Relaxed surfaces of InSe12Bi8 (P-3m1)

Miller indices refer to the conventional cell with roughly a = 8.3 Å, c = 10.6 Å. A slab's termination, or an adsorbate's site, needn't be the most stable one. Unless it was free, the lattice is the bulk crystal's, which may come from another functional.

A (0001) slab (16 Bi, 2 In and 24 Se atoms), relaxed in r2SCAN+rVV10:
42
Lattice="8.4368 0 0 0 14.6129 0 0 0 24.6754" pbc="T T F"
In 0 0.007 7.16
Se 0 2.418 8.942
Se 2.101 6.091 8.925
Se 6.336 6.091 8.925
Se 0 9.751 8.942
Se 4.218 9.755 8.941
Se 4.218 2.427 8.962
Se 2.091 13.405 8.956
Se 6.346 13.405 8.956
Bi 4.218 4.884 10.43
Bi 2.115 8.507 10.408
Bi 6.322 8.507 10.408
Bi 2.128 1.243 10.505
Bi 6.309 1.243 10.505
Bi 0 4.934 10.463
Bi 4.218 12.105 10.505
Bi 0 12.157 10.477
Se 0 0.002 12.348
Se 2.109 3.653 12.338
Se 6.328 3.653 12.338
Se 0 7.293 12.325
Se 4.218 7.305 12.327
Se 2.109 10.96 12.338
Se 6.328 10.96 12.338
Se 4.218 0.014 12.35
Bi 0 2.423 14.245
Bi 4.218 2.372 14.212
Bi 2.091 6.064 14.171
Bi 6.346 6.064 14.171
Bi 0 9.814 14.17
Bi 4.218 9.762 14.198
Bi 2.103 13.412 14.267
Bi 6.333 13.412 14.267
Se 0 4.879 15.713
Se 4.218 4.888 15.734
Se 2.127 8.515 15.719
Se 6.309 8.515 15.719
Se 0 12.164 15.735
Se 4.218 12.168 15.734
Se 2.117 1.215 15.75
Se 6.319 1.215 15.75
In 4.218 7.3 17.515

A (01-12) slab (24 Bi, 3 In and 36 Se atoms), relaxed in r2SCAN+rVV10 with the first 25 atoms held:
63
Lattice="8.4368 0 0 0 17.8295 0 0 0 28.4146" pbc="T T F"
Se 2.101 4.012 12.111
Se 6.335 4.012 12.111
Bi 2.125 12.819 12.256
Bi 6.312 12.819 12.256
Bi 0 2.124 12.694
Bi 4.218 2.129 12.653
Se 0 10.948 12.807
Se 4.218 10.956 12.812
Se 2.109 0.068 13.509
Se 6.328 0.068 13.509
Se 0 7.009 14.207
Se 4.218 7.017 14.211
Bi 4.218 15.841 14.325
Bi 0 15.836 14.365
Bi 2.093 5.146 14.762
Bi 6.344 5.146 14.762
Se 2.117 13.953 14.908
Se 6.32 13.953 14.908
Se 0 3.062 15.602
Se 4.218 3.062 15.602
In 0 11.977 15.602
Se 2.117 10 16.297
Se 6.32 10 16.297
Bi 2.093 0.977 16.443
Bi 6.344 0.977 16.443
In 0 17.813 7.12
Se 2.045 15.841 7.945
Se 6.392 15.841 7.945
Bi 0 13.96 8.573
Bi 4.218 13.768 8.686
Se 2.144 11.974 9.373
Se 6.293 11.974 9.373
Se 0 1.043 9.974
Se 4.218 1.014 9.99
Bi 0 9.731 10.28
Bi 4.218 9.779 10.314
Bi 2.115 17.026 10.538
Bi 6.321 17.026 10.538
Se 2.114 8.063 10.849
Se 6.323 8.063 10.849
Se 0 14.885 11.321
Se 4.218 14.884 11.274
In 4.218 6.118 11.406
Se 4.218 16.923 16.911
Bi 0 8.11 16.977
Bi 4.218 8.116 17.046
Se 0 16.928 16.968
Se 2.109 6.053 17.797
Se 6.327 6.053 17.797
Se 4.218 12.895 18.1
Se 0 12.931 18.236
Bi 0 3.861 18.616
Bi 4.218 3.868 18.612
Bi 2.18 11.233 18.785
Bi 6.256 11.233 18.785
Se 2.104 2.037 19.113
Se 6.333 2.037 19.113
Se 0 8.96 19.73
Se 4.218 8.996 19.719
Bi 2.076 6.953 20.52
Bi 6.361 6.953 20.52
Se 4.218 5.093 21.118
Se 0 5.099 21.155

A (0001) slab (8 Bi, 1 In and 12 Se atoms), relaxed in r2SCAN+rVV10 with the first 8 atoms held:
21
Lattice="8.4368 0 0 -4.2184 7.3065 0 0 0 22.9738" pbc="T T F"
Bi 2.125 1.227 10.455
Bi 6.312 1.227 10.455
Bi 0 4.871 10.491
Bi 4.218 4.852 10.455
Se 0 0 12.338
Se 4.218 0 12.338
Se -2.109 3.653 12.338
Se 2.109 3.653 12.338
In 0 0 7.143
Se 0 2.424 8.9
Se 4.218 2.435 8.93
Se -2.119 6.095 8.9
Se 2.119 6.095 8.9
Bi 0 2.425 14.269
Bi 4.218 2.435 14.298
Bi -2.118 6.094 14.269
Bi 2.118 6.094 14.269
Se 0 4.871 15.738
Se 2.107 1.216 15.762
Se 6.33 1.216 15.762
Se 4.218 4.874 15.762

A (01-11) slab (16 Bi, 2 In and 24 Se atoms), relaxed in r2SCAN+rVV10 with the first 21 atoms held:
42
Lattice="8.4368 0 0 -4.2184 12.5594 0 0 0 23.5914" pbc="T T F"
Bi -2.093 10.65 10.224
Bi 2.093 10.65 10.224
Se 0 0.038 10.328
Se 4.218 0.033 10.321
Se 0 4.218 10.322
Se 4.218 4.212 10.315
Se 0 8.405 10.321
Se 4.218 8.405 10.321
Bi 2.093 6.16 10.419
Bi 6.344 6.16 10.419
Bi 0 0.181 13.209
Bi 4.218 0.2 13.173
Se 2.101 2.155 13.288
Se 6.335 2.155 13.288
In 4.218 4.251 13.293
Se -2.101 6.346 13.297
Se 2.101 6.346 13.297
Se -2.109 10.53 13.293
Se 2.109 10.53 13.293
Bi 0 8.32 13.377
Bi 4.218 8.301 13.413
In 0 0.048 7.278
Bi 0 8.311 7.418
Bi 4.218 8.385 7.426
Se -2.101 10.372 7.43
Se 2.101 10.372 7.43
Bi 4.218 3.895 7.534
Se 2.114 6.283 7.465
Se 6.323 6.283 7.465
Se 2.096 2.111 7.603
Se 6.341 2.111 7.603
Bi 0 3.899 7.587
Se 0 4.262 15.928
Se 0 0.093 16.098
Se 4.218 0.054 16.131
Bi 2.034 2.458 16.056
Bi 6.403 2.458 16.056
Se 4.218 4.243 16.095
Se 0 8.533 16.153
Se 4.218 8.531 16.151
Bi -2.076 10.504 16.223
Bi 2.076 10.504 16.223

A (11-22) slab (32 Bi, 4 In and 48 Se atoms), relaxed in r2SCAN+rVV10 with the first 34 atoms held:
84
Lattice="13.2489 0 0 0 14.6129 0 0 0 26.9353" pbc="T T F"
Se 11.815 0 11.031
In 5.19 7.306 11.031
Se 11.815 7.306 11.031
Bi 9.03 6.079 11.446
Bi 9.01 13.386 11.471
Se 2.53 6.084 11.58
Se 2.54 13.391 11.568
Se 6.502 4.862 12.115
Se 6.503 12.177 12.115
Bi 13.239 4.871 12.207
Bi 0.017 12.159 12.23
Se 10.472 3.653 12.658
Se 10.472 10.96 12.658
Bi 7.705 2.435 13.108
Bi 7.677 9.76 13.085
Se 1.192 2.444 13.2
Se 1.192 9.742 13.2
Se 5.164 1.222 13.735
Se 5.154 8.529 13.747
Bi 11.933 8.533 13.844
Bi 11.913 1.227 13.869
In 2.504 0 14.284
Se 9.128 0 14.284
Se 9.128 7.306 14.284
Bi 6.323 6.079 14.723
Bi 6.344 13.386 14.699
Se 13.103 6.084 14.82
Se 13.093 13.391 14.832
Se 3.816 4.871 15.368
Se 3.816 12.168 15.367
Bi 10.58 4.852 15.483
Bi 10.552 12.177 15.46
Se 7.785 3.653 15.91
Se 7.785 10.96 15.91
Se 10.569 1.177 7.306
Se 10.281 8.409 7.324
Bi 3.815 8.393 7.571
In 7.858 0.231 7.677
Se 1.649 0.189 7.775
Bi 4.229 1.081 7.843
Se 1.358 7.349 7.836
Bi 11.409 6.124 7.959
Bi 11.639 13.468 8.122
Se 5.091 6.165 8.291
Se 9.27 12.287 8.741
Se 5.192 13.372 8.682
Se 9.157 4.841 8.836
Bi 2.648 12.368 9.011
Bi 2.618 4.995 9.075
Se 13.183 3.682 9.521
Se 13.15 10.947 9.487
Bi 10.459 9.66 9.736
Bi 10.439 2.457 9.83
Se 3.851 9.745 9.959
Se 3.904 2.481 10.164
Se 7.896 1.213 10.455
Bi 1.288 1.342 10.52
Se 7.854 8.5 10.488
Bi 1.204 8.652 10.561
Bi 5.118 2.294 16.43
Se 11.731 2.447 16.445
Bi 5.138 9.603 16.43
Se 11.726 9.745 16.467
Se 2.522 8.454 16.738
Se 2.466 1.206 16.932
Bi 9.22 1.196 17.197
Bi 9.195 8.509 17.172
Se 6.415 14.6 17.443
Se 6.433 7.297 17.452
In 13.126 7.274 17.528
Bi 3.737 5.923 17.845
Bi 3.642 13.179 17.897
Se 10.361 6.045 18.141
Se 10.378 13.35 18.117
Se 1.119 12.093 18.162
Se 1.22 4.854 18.525
Bi 8.047 4.665 18.831
Bi 8.085 12.015 18.758
Bi 2.164 9.864 19.077
Se 4.9 3.534 19.152
Se 4.72 10.771 19.156
Bi 2.388 2.598 19.313
Se 9.249 2.478 19.617
Se 9.228 9.804 19.595

A (01-13) slab (32 Bi, 4 In and 48 Se atoms), relaxed in r2SCAN+rVV10 with the first 42 atoms held:
84
Lattice="8.4368 0 0 -4.2184 24.1829 0 0 0 29.381" pbc="T T F"
Se 4.218 19.049 11.862
Se 0 19.057 11.865
Bi 2.093 6.873 12.022
Bi 6.344 6.873 12.022
In 0 0 12.377
Se -2.109 12.091 12.377
Se 2.109 12.091 12.377
Bi -2.125 17.31 12.732
Bi 2.125 17.31 12.732
Se 0 5.134 12.892
Se 4.218 5.126 12.888
Se -2.101 22.356 13.403
Se 2.101 22.356 13.403
Bi 0 10.208 13.536
Bi 4.218 10.209 13.577
Se 0 15.403 13.92
Se 4.218 15.403 13.92
Bi 0 20.598 14.304
Bi 4.218 20.596 14.263
Se 2.101 8.449 14.437
Se 6.335 8.449 14.437
Se 4.218 1.489 14.948
Se 0 1.497 14.952
Bi -2.125 13.495 15.108
Bi 2.125 13.495 15.108
In 4.218 6.623 15.463
Se -2.109 18.714 15.463
Se 2.109 18.714 15.463
Bi -2.093 23.933 15.818
Bi 2.093 23.933 15.818
Se 0 11.748 15.975
Se 4.218 11.757 15.978
Se 2.101 4.796 16.489
Se 6.335 4.796 16.489
Bi 4.218 16.83 16.623
Bi 0 16.832 16.663
Se 0 22.025 17.006
Se 4.218 22.025 17.006
Bi 4.218 3.036 17.35
Bi 0 3.037 17.39
Se -2.117 15.072 17.524
Se 2.117 15.072 17.524
Se 2.077 9.109 7.296
Se 6.36 9.109 7.296
Bi 0 7.359 8.202
Bi 4.218 7.35 8.356
Se 0 12.483 8.744
Se 4.218 12.447 8.759
In 0 17.558 9.204
Se 2.152 5.565 9.395
Se 6.285 5.565 9.395
Bi 2.084 10.705 9.529
Bi 6.353 10.705 9.529
Se -2.088 15.721 10.319
Se 2.088 15.721 10.319
Bi 4.218 3.506 10.612
Bi 0 3.517 10.66
Se 0 8.801 10.849
Se 4.218 8.785 10.772
Bi 4.218 13.853 11.21
Bi 0 13.958 11.192
Se 2.07 1.953 11.539
Se 6.366 1.953 11.539
Se 0 7.943 17.815
Se 4.218 7.991 17.933
Bi -2.124 20.127 18.231
Bi 2.124 20.127 18.231
Se 2.109 1.155 18.594
Se 6.328 1.155 18.594
In 0 13.146 18.612
Bi 2.04 6.403 18.76
Bi 6.396 6.403 18.76
Se 0 18.385 19.05
Se 4.218 18.37 19.039
Bi 0 23.348 19.82
Bi 4.218 23.36 19.823
Se 4.218 4.338 20.019
Se 0 4.353 19.98
Se -2.11 21.626 20.647
Se 2.11 21.626 20.647
Bi 2.139 2.532 21.105
Bi 6.297 2.532 21.105
Se 0 0.791 22.061
Se 4.218 0.795 22.083

A (01-13) slab (32 Bi, 4 In and 48 Se atoms), relaxed in r2SCAN+rVV10 with the first 50 atoms held:
84
Lattice="8.4368 0 0 -4.2184 24.1829 0 0 0 30.407" pbc="T T F"
Se 2.101 4.796 11.342
Se 6.335 4.796 11.342
Se 0 22.025 11.86
Se 4.218 22.025 11.86
Bi 0 3.037 12.243
Bi 4.218 3.036 12.203
Se -2.117 15.072 12.377
Se 2.117 15.072 12.377
Se 0 8.111 12.888
Se 4.218 8.119 12.891
Bi -2.093 20.118 13.048
Bi 2.093 20.118 13.048
Se 2.109 1.154 13.403
Se 6.328 1.154 13.403
In 0 13.245 13.403
Bi 2.093 6.372 13.758
Bi 6.344 6.372 13.758
Se 0 18.379 13.918
Se 4.218 18.371 13.914
Se 2.117 11.419 14.429
Se 6.32 11.419 14.429
Bi 0 23.453 14.562
Bi 4.218 23.454 14.603
Se 0 4.465 14.946
Se 4.218 4.465 14.946
Bi 0 9.659 15.289
Bi 4.218 9.66 15.33
Se -2.101 21.694 15.463
Se 2.101 21.694 15.463
Se 0 14.742 15.978
Se 4.218 14.734 15.974
Bi 2.093 2.557 16.134
Bi 6.344 2.557 16.134
Se 2.109 7.776 16.489
Se 6.328 7.776 16.489
In 4.218 19.868 16.489
Bi -2.125 12.995 16.844
Bi 2.125 12.995 16.844
Se 0 0.819 17.004
Se 4.218 0.81 17.001
Se -2.101 18.041 17.515
Se 2.101 18.041 17.515
Bi 0 5.892 17.649
Bi 4.218 5.894 17.689
Se 0 11.088 18.032
Se 4.218 11.088 18.032
Bi 0 16.283 18.416
Bi 4.218 16.281 18.376
Se 2.101 4.134 18.55
Se 6.335 4.134 18.55
In 4.218 24.093 7.143
Se -2.169 22.345 8.318
Se 2.169 22.345 8.318
Bi 4.218 20.548 9.19
Bi 0 20.404 9.394
Se 0 1.498 9.781
Se 4.218 1.475 9.809
In 4.218 6.666 10.269
Se -2.073 18.778 10.375
Se 2.073 18.778 10.375
Bi -2.112 23.924 10.657
Bi 2.112 23.924 10.657
Bi 4.218 16.694 11.644
Bi 0 16.73 11.677
Se 0 21.169 18.809
Se 4.218 21.231 18.942
Bi 2.094 9.167 19.258
Bi 6.343 9.167 19.258
Se -2.107 14.397 19.621
Se 2.107 14.397 19.621
Bi -2.036 19.654 19.782
Bi 2.036 19.654 19.782
Se 0 7.434 20.076
Se 4.218 7.445 20.083
Bi 0 12.405 20.848
Bi 4.218 12.391 20.848
Se 0 17.592 20.999
Se 4.218 17.575 21.043
Se 2.11 10.677 21.675
Se 6.327 10.677 21.675
Bi -2.14 15.766 22.121
Bi 2.14 15.766 22.121
Se 0 14.028 23.082
Se 4.218 14.03 23.104
